Relaxed structures: F-43m CdTe(110) on P21/c NdPO4(001)

3 cells of CdTe(110) on 2 of NdPO4(001), with [001] along [100]; the film is strained by +0.3% and −2.1% in the plane and +1.2% along its normal. The learned potential PET-MAD placed the film on the substrate, for up to three pairs of terminations. DFT then relaxed up to 6 Å on each side of the interface, with the rest of the substrate held and the rest of the film rigid, and the same atoms of each slab alone.

The strained slab of F-43m CdTe(110) alone (30 Cd and 30 Te atoms), relaxed in r2SCAN+rVV10:
60
Lattice="6.3905 0 0 0 13.8903 0 0 0 34.56" pbc="T T F"
Te 1.709 3.241 6.561
Te 1.709 7.871 6.561
Te 1.709 12.502 6.561
Cd 3.006 0.928 7.367
Cd 3.006 5.558 7.367
Cd 3.006 10.188 7.367
Cd 0.358 3.237 9.016
Cd 0.358 7.867 9.016
Cd 0.358 12.497 9.016
Te 5.119 0.921 9.157
Te 5.119 5.551 9.157
Te 5.119 10.181 9.157
Cd 3.475 0.907 11.44
Te 1.862 3.223 11.439
Cd 3.475 5.538 11.44
Te 1.862 7.853 11.439
Cd 3.475 10.168 11.44
Te 1.862 12.483 11.439
Te 5.058 0.907 13.775
Cd 0.28 3.223 13.776
Te 5.058 5.538 13.775
Cd 0.28 7.853 13.776
Te 5.058 10.168 13.775
Cd 0.28 12.483 13.776
Cd 3.475 0.907 16.113
Te 1.862 3.223 16.111
Cd 3.475 5.538 16.113
Te 1.862 7.853 16.111
Cd 3.475 10.168 16.113
Te 1.862 12.483 16.111
Te 5.058 0.907 18.448
Cd 0.28 3.223 18.449
Te 5.058 5.538 18.448
Cd 0.28 7.853 18.449
Te 5.058 10.168 18.448
Cd 0.28 12.483 18.449
Cd 3.475 0.907 20.785
Te 1.862 3.223 20.784
Cd 3.475 5.538 20.785
Te 1.862 7.853 20.784
Cd 3.475 10.168 20.785
Te 1.862 12.483 20.784
Te 5.058 0.907 23.12
Cd 0.28 3.223 23.121
Te 5.058 5.538 23.12
Cd 0.28 7.853 23.121
Te 5.058 10.168 23.12
Cd 0.28 12.483 23.121
Te 1.926 3.24 25.402
Te 1.926 7.87 25.402
Te 1.926 12.501 25.402
Cd 3.552 0.927 25.544
Cd 3.552 5.557 25.544
Cd 3.552 10.187 25.544
Cd 6.199 3.243 27.186
Cd 6.199 7.873 27.186
Cd 6.199 12.504 27.186
Te 4.906 0.927 27.999
Te 4.906 5.557 27.999
Te 4.906 10.187 27.999
